Relaxed structures: Pb(001) on Mo2N(001) (anti-anatase structure)

The metal film is strained to fit the substrate, and the learned potential PET-MAD placed it. DFT then relaxed the substrate's upper half and the film's two nearest planes, with the rest of the film rigid.

The strained film alone (32 Pb atoms), relaxed in r2SCAN+rVV10:
32
Lattice="4.2477 8.4955 0 -8.4955 4.2477 0 0 0 31.9548" pbc="T T F"
Pb 0.601 1.476 18.448
Pb -4.692 6.73 18.445
Pb -1.528 7.819 18.442
Pb -2.56 11.047 18.445
Pb -3.637 3.557 18.467
Pb -0.496 4.605 18.455
Pb 2.705 5.659 18.455
Pb 1.654 8.853 18.483
Pb -1.526 2.504 20.916
Pb 1.651 3.584 20.898
Pb -5.764 4.654 20.901
Pb -2.571 5.696 20.909
Pb 0.596 6.775 20.895
Pb 3.799 7.813 20.893
Pb -3.659 8.877 20.867
Pb -0.48 9.959 20.943
Pb 0.602 1.454 23.85
Pb -3.646 3.578 23.85
Pb -0.46 4.64 23.85
Pb 2.726 5.702 23.85
Pb -4.708 6.764 23.85
Pb -1.522 7.826 23.85
Pb 1.664 8.888 23.85
Pb -2.584 11.012 23.85
Pb -1.522 2.516 26.327
Pb 1.664 3.578 26.327
Pb -5.77 4.64 26.327
Pb -2.584 5.702 26.327
Pb 0.602 6.764 26.327
Pb 3.787 7.826 26.327
Pb -3.646 8.888 26.327
Pb -0.46 9.95 26.327

The substrate's slab alone (60 Mo and 30 N atoms), relaxed in r2SCAN+rVV10:
90
Lattice="4.2477 8.4955 0 -8.4955 4.2477 0 0 0 31.9548" pbc="T T F"
N -0.001 2.123 5.5
N -4.248 6.371 5.5
N -0.001 6.371 5.5
N -4.248 10.618 5.5
N -0.001 10.618 5.5
Mo -8.483 4.249 5.77
Mo -4.236 4.249 5.77
Mo 0.012 4.249 5.77
Mo -4.236 8.496 5.77
Mo 0.012 8.496 5.77
Mo -2.124 2.125 5.861
Mo -6.372 6.373 5.861
Mo -2.124 6.373 5.861
Mo 2.123 6.373 5.861
Mo -2.124 10.621 5.861
Mo -6.368 4.246 7.546
Mo -2.121 4.246 7.546
Mo -6.368 8.494 7.546
Mo -2.121 8.494 7.546
Mo 2.127 8.494 7.546
Mo -0.007 2.123 7.66
Mo -4.254 6.371 7.66
Mo -0.007 6.371 7.66
Mo -4.254 10.619 7.66
Mo -0.007 10.619 7.66
N -0.001 -0.001 7.765
N -4.248 4.247 7.765
N -0.001 4.247 7.765
N -4.248 8.495 7.765
N -0.001 8.495 7.765
Mo -2.124 2.124 9.612
Mo -6.372 6.372 9.612
Mo -2.124 6.372 9.612
Mo 2.124 6.372 9.612
Mo -2.124 10.619 9.612
N -6.372 4.248 9.722
N -2.124 4.248 9.722
N 2.124 4.248 9.722
N -2.124 8.495 9.722
N 2.124 8.495 9.722
Mo 0 0 9.832
Mo -4.248 4.248 9.832
Mo 0 4.248 9.832
Mo -4.248 8.495 9.832
Mo 0 8.495 9.832
Mo -4.247 2.124 11.487
Mo 0.001 2.124 11.487
Mo -4.247 6.372 11.487
Mo 0.001 6.372 11.487
Mo -4.247 10.62 11.487
N -2.125 2.124 11.721
N -6.373 6.372 11.721
N -2.125 6.372 11.721
N 2.123 6.372 11.721
N -2.125 10.619 11.721
Mo -6.365 4.249 11.79
Mo -2.118 4.249 11.79
Mo -6.365 8.497 11.79
Mo -2.118 8.497 11.79
Mo 2.13 8.497 11.79
N -4.237 2.125 13.591
N 0.011 2.125 13.591
N -4.237 6.373 13.591
N 0.011 6.373 13.591
N -4.237 10.621 13.591
Mo -8.493 4.25 13.723
Mo -4.245 4.25 13.723
Mo 0.003 4.25 13.723
Mo -4.245 8.498 13.723
Mo 0.003 8.498 13.723
Mo -2.118 2.132 13.861
Mo -6.365 6.38 13.861
Mo -2.118 6.38 13.861
Mo 2.13 6.38 13.861
Mo -2.118 10.628 13.861
Mo -6.365 4.237 15.521
Mo -2.117 4.237 15.521
Mo -6.365 8.485 15.521
Mo -2.117 8.485 15.521
Mo 2.131 8.485 15.521
Mo -4.253 2.129 15.604
Mo -0.005 2.129 15.604
Mo -4.253 6.377 15.604
Mo -0.005 6.377 15.604
Mo -4.253 10.624 15.604
N -8.485 4.255 15.887
N -4.238 4.255 15.887
N 0.01 4.255 15.887
N -4.238 8.503 15.887
N 0.01 8.503 15.887

The strained film alone (32 Pb atoms), relaxed in r2SCAN+rVV10:
32
Lattice="4.2477 8.4955 0 -8.4955 4.2477 0 0 0 31.9548" pbc="T T F"
Pb 0.414 1.246 17.657
Pb -3.834 3.37 17.657
Pb -0.648 4.432 17.657
Pb 2.538 5.494 17.657
Pb -4.896 6.556 17.657
Pb -1.71 7.617 17.657
Pb 1.476 8.68 17.657
Pb -2.772 10.803 17.657
Pb -1.71 2.306 20.112
Pb 1.476 3.368 20.112
Pb -5.958 4.43 20.112
Pb -2.772 5.492 20.112
Pb 0.414 6.554 20.112
Pb 3.599 7.616 20.112
Pb -3.834 8.678 20.112
Pb -0.648 9.74 20.112
Pb 0.414 1.248 23.074
Pb -3.834 3.371 23.074
Pb -0.648 4.433 23.074
Pb 2.538 5.495 23.074
Pb -4.896 6.557 23.074
Pb -1.71 7.619 23.074
Pb 1.476 8.681 23.074
Pb -2.772 10.805 23.074
Pb -1.71 2.31 25.551
Pb 1.476 3.371 25.551
Pb -5.958 4.433 25.551
Pb -2.772 5.495 25.551
Pb 0.414 6.557 25.551
Pb 3.599 7.619 25.551
Pb -3.834 8.681 25.551
Pb -0.648 9.743 25.551
